Relaxed surfaces of FeCo3 (P4/mmm)

Miller indices refer to the conventional cell with roughly a = 4.0 Å, c = 2.8 Å. A slab's termination, or an adsorbate's site, needn't be the most stable one. Unless it was free, the lattice is the bulk crystal's, which may come from another functional.

A (100) slab (9 Co and 3 Fe atoms, net moment 26 μB), relaxed in r2SCAN with the first 4 atoms held:
12
Lattice="2.8209 0 0 0 3.9837 0 0 0 24.0993" pbc="T T F"
Fe 0 0 11.054
Co 1.41 1.992 11.054
Co 1.41 0 13.046
Co 0 1.992 13.046
Fe 0 0 7.002
Co 1.41 1.992 7.194
Co 1.41 0 9.042
Co 0 1.992 9.067
Co 1.41 1.992 15.018
Fe 0 0 15.095
Co 0 1.992 16.944
Co 1.41 0 17.016

A (111) slab (18 Co and 6 Fe atoms, net moment 51.8 μB), relaxed in r2SCAN with the first 8 atoms held:
24
Lattice="4.8813 0 0 1.6302 4.6011 0 0 0 24.1063" pbc="T T F"
Fe 3.251 2.297 11.057
Co 5.692 2.297 11.057
Co 4.066 4.598 11.057
Co 6.507 4.598 11.057
Fe 1.621 1.145 13.05
Co 4.062 1.145 13.05
Co 2.436 3.446 13.05
Co 4.877 3.446 13.05
Fe 0.006 0.004 7.039
Co 2.457 0.003 7.141
Co 0.824 2.314 7.141
Co 3.273 2.313 7.127
Fe 4.876 3.445 9.047
Co 4.077 1.139 9.057
Co 1.632 1.153 9.05
Co 2.435 3.463 9.057
Co 5.676 2.304 15.049
Co 4.067 4.581 15.049
Co 3.24 2.289 15.056
Fe 6.508 4.598 15.06
Co 1.599 1.13 16.979
Co 4.049 1.128 16.965
Co 2.416 3.439 16.965
Fe 4.866 3.439 17.068

A (101) slab (15 Co and 5 Fe atoms, net moment 43.3 μB), relaxed in r2SCAN with the first 8 atoms held:
20
Lattice="3.9837 0 0 0 4.8813 0 0 0 24.4998" pbc="T T F"
Co 1.992 0.005 10.523
Co 1.992 2.445 10.523
Co 0 0.82 11.674
Fe 0 3.26 11.674
Co 1.992 1.635 12.825
Co 1.992 4.075 12.825
Fe 0 0.009 13.977
Co 0 2.45 13.977
Fe 0 4.796 7.128
Co 0 2.354 7.255
Co 1.992 0.791 8.193
Co 1.992 3.242 8.155
Fe 0 1.607 9.396
Co 0 4.061 9.369
Co 1.992 0.847 15.089
Co 1.992 3.271 15.133
Fe 0 1.628 16.337
Co 0 4.076 16.287
Co 1.992 0.082 17.245
Co 1.992 2.513 17.325

A (001) slab (12 Co and 4 Fe atoms, net moment 35 μB), relaxed in r2SCAN with the first 8 atoms held:
16
Lattice="3.9837 0 0 0 3.9837 0 0 0 24.0131" pbc="T T F"
Fe 0 0 9.891
Co 1.992 1.992 9.891
Co 1.992 0 11.301
Co 0 1.992 11.301
Fe 0 0 12.712
Co 1.992 1.992 12.712
Co 1.992 0 14.122
Co 0 1.992 14.122
Fe 0 0 7.102
Co 1.992 1.992 7.175
Co 1.992 0 8.449
Co 0 1.992 8.449
Fe 0 0 15.566
Co 1.992 1.992 15.629
Co 1.992 0 16.852
Co 0 1.992 16.852
